Relaxed surfaces of Cu2HgGeSeS3 (Cm)

Miller indices refer to the conventional cell with roughly a = 8.0 Å, b = 8.0 Å, c = 6.7 Å, beta = 126.1°. A slab's termination, or an adsorbate's site, needn't be the most stable one. Unless it was free, the lattice is the bulk crystal's, which may come from another functional.

A (010) slab (6 Cu, 3 Ge, 3 Hg, 9 S and 3 Se atoms), relaxed in r2SCAN+rVV10:
24
Lattice="6.5637 0 0 -1.9113 6.3384 0 0 0 25.6672" pbc="T T F"
S 2.254 0.782 6.928
Cu 0.314 0.531 7.724
Se 1.584 4.027 8.66
Ge 3.088 0.047 8.781
S 5.246 0.739 9.048
Hg -0.686 3.204 9.343
S 2.038 0.808 10.66
Cu 4.592 6.264 10.757
Cu 2.131 3.124 10.856
S 4.269 4.032 11.081
Se 5.616 0.86 12.834
Ge 5.459 3.227 12.834
S 1.104 3.739 12.834
Hg 1.22 6.329 12.834
S 4.269 4.032 14.586
Cu 2.131 3.124 14.811
Cu 4.592 6.264 14.91
S 2.038 0.808 15.008
Hg -0.686 3.204 16.324
S 5.246 0.739 16.619
Ge 3.088 0.047 16.886
Se 1.584 4.027 17.007
Cu 0.314 0.531 17.943
S 2.254 0.782 18.739

A (110) slab (12 Cu, 6 Ge, 6 Hg, 18 S and 6 Se atoms), relaxed in r2SCAN+rVV10 with the first 22 atoms held:
48
Lattice="6.5637 0 0 -1.9113 10.0832 0 0 0 28.9285" pbc="T T F"
S 4.41 4.24 11.312
S 0.173 9.281 11.312
Hg 5.54 2.026 12
Hg 1.303 7.067 12
Se 1.461 2.558 12.658
Se 3.787 7.6 12.658
Cu 2.324 0.366 13.252
Cu 4.65 5.407 13.252
S 4.41 0.889 14.02
S 0.173 5.93 14.02
Ge 1.331 4.05 14.504
Ge 3.657 9.091 14.504
S 3.514 4.404 14.942
S -0.724 9.446 14.942
Cu 4.65 2.541 15.569
Cu 0.412 7.583 15.569
S 0.173 3.183 16.241
S 2.499 8.224 16.241
Hg 1.303 0.968 16.929
Hg 3.629 6.01 16.929
Se 3.787 1.501 17.588
Se -0.45 6.543 17.588
Se 5.511 3.602 7.622
Se 1.608 8.946 7.55
Hg -0.578 7.966 7.99
Cu 2.061 6.963 8.763
Cu 0.054 1.938 8.88
S 2.246 2.057 8.915
S 4.274 6.859 9.143
Ge 5.52 4.885 9.474
Ge 3.252 0.236 9.61
S 5.477 0.403 10.011
S 1.117 5.433 10.024
Cu 2.334 3.565 10.586
Cu 4.665 8.603 10.641
Cu 2.695 9.363 18.237
Cu 0.275 4.297 18.252
S 2.428 4.858 18.877
S -1.749 9.909 18.956
Ge 3.732 3.091 19.385
Ge -0.709 7.917 19.507
S 1.596 8.157 19.891
Cu 0.553 1.748 20.012
S 5.771 3.511 20.075
Cu 3.143 6.519 20.123
Hg 3.223 0.177 20.879
S 2.45 2.363 21.158
S 4.911 7.127 21.257

A (11-2) slab (8 Cu, 4 Ge, 4 Hg, 12 S and 4 Se atoms), relaxed in r2SCAN+rVV10 with the first 12 atoms held:
32
Lattice="5.5524 0 0 -2.7205 9.8955 0 0 0 25.843" pbc="T T F"
Hg 1.407 2.554 10.753
S 2.913 4.583 11.149
Cu 1.526 6.319 11.613
S 2.687 8.275 11.716
Ge 4.135 0.17 12.253
Se -0.118 2.072 12.835
Cu 4.129 4.114 13.008
S 0.177 5.697 13.348
Hg -1.328 7.758 13.722
S 0.178 9.786 14.118
Cu 1.512 1.627 14.582
S 2.672 3.584 14.685
S 2.944 5.14 7.408
S -2.379 9.307 7.821
Cu 1.385 3.835 8.015
Hg 1.742 7.444 8.276
S -0.328 2.846 8.77
Cu 4.57 0.646 9.017
Ge 4.139 4.794 9.246
Se -0.164 6.748 9.859
Cu -1.589 8.822 9.878
S 2.855 0.429 10.406
Ge 1.392 5.349 15.205
Se 2.64 7.308 15.787
Cu 1.249 9.311 16.09
S 0.06 1.04 16.273
Hg 4.128 3.37 16.907
Cu -0.894 7.024 16.908
S 0.271 5.151 17.12
Ge 1.803 0.778 17.554
S 0.006 8.756 17.907
Se 2.59 2.511 18.792

A (110) slab (20 Cu, 10 Ge, 10 Hg, 30 S and 10 Se atoms), relaxed in r2SCAN+rVV10 with the first 32 atoms held:
80
Lattice="6.5637 0 0 -1.9113 10.0832 0 0 0 38.7875" pbc="T T F"
Ge 1.331 4.05 14.504
Ge 3.657 9.091 14.504
S 3.514 4.404 14.942
S -0.724 9.446 14.942
Cu 4.65 2.541 15.569
Cu 0.412 7.583 15.569
S 0.173 3.183 16.241
S 2.499 8.224 16.241
Hg 1.303 0.968 16.929
Hg 3.629 6.01 16.929
Se 3.787 1.501 17.588
Se -0.45 6.543 17.588
Cu 0.412 4.35 18.181
Cu 2.739 9.392 18.181
S 2.499 4.873 18.95
S -1.739 9.915 18.95
Ge 3.657 2.992 19.433
Ge -0.581 8.034 19.433
S 5.84 3.347 19.872
S 1.603 8.389 19.872
Cu 0.412 1.484 20.498
Cu 2.739 6.526 20.498
S 2.499 2.126 21.171
S 4.825 7.167 21.171
Hg -0.609 4.953 21.859
Hg 1.717 9.994 21.859
Se 6.114 0.444 22.517
Se 1.876 5.485 22.517
Cu 2.739 3.293 23.111
Cu -1.499 8.335 23.111
S 4.825 3.816 23.879
S 0.588 8.858 23.879
Se 1.599 8.93 7.535
Se 5.508 3.621 7.649
Hg -0.581 7.949 8.029
Cu 2.045 6.959 8.779
Cu 0.076 1.954 8.883
S 2.264 2.085 8.863
S 4.256 6.855 9.181
Ge 5.486 4.874 9.522
Ge 3.286 0.271 9.558
S 5.497 0.423 10.012
S 1.085 5.445 10.053
Cu 2.304 3.57 10.551
Cu 4.678 8.618 10.657
S 0.21 9.319 11.246
S 4.365 4.202 11.357
Hg 5.535 2.022 12.045
Hg 1.285 7.089 12.023
Se 1.463 2.579 12.638
Se 3.789 7.594 12.671
Cu 2.301 0.371 13.23
Cu 4.658 5.403 13.259
S 4.394 0.876 14.025
S 0.172 5.933 14.027
Ge 5.971 1.929 24.37
Ge 1.75 6.987 24.361
S 1.599 2.262 24.787
S 3.928 7.344 24.807
Cu 2.743 0.41 25.444
Cu 5.066 5.482 25.422
S 4.823 1.063 26.113
S 0.586 6.127 26.095
Hg 1.759 3.926 26.709
Hg 4.045 8.939 26.818
Se 4.222 4.404 27.417
Se -0.01 9.449 27.477
Cu 4.963 2.176 28.123
Cu 0.802 7.222 28.112
S 0.561 2.742 28.688
S 2.918 7.771 28.827
Ge 1.848 0.982 29.245
Ge 3.963 5.771 29.351
S -0.304 6.022 29.759
S 3.891 1.388 29.939
Cu 3.319 9.702 29.87
Cu 1.251 4.387 29.964
Hg -0.597 8.136 30.727
S 0.563 0.248 31.014
S 3.02 4.978 31.1
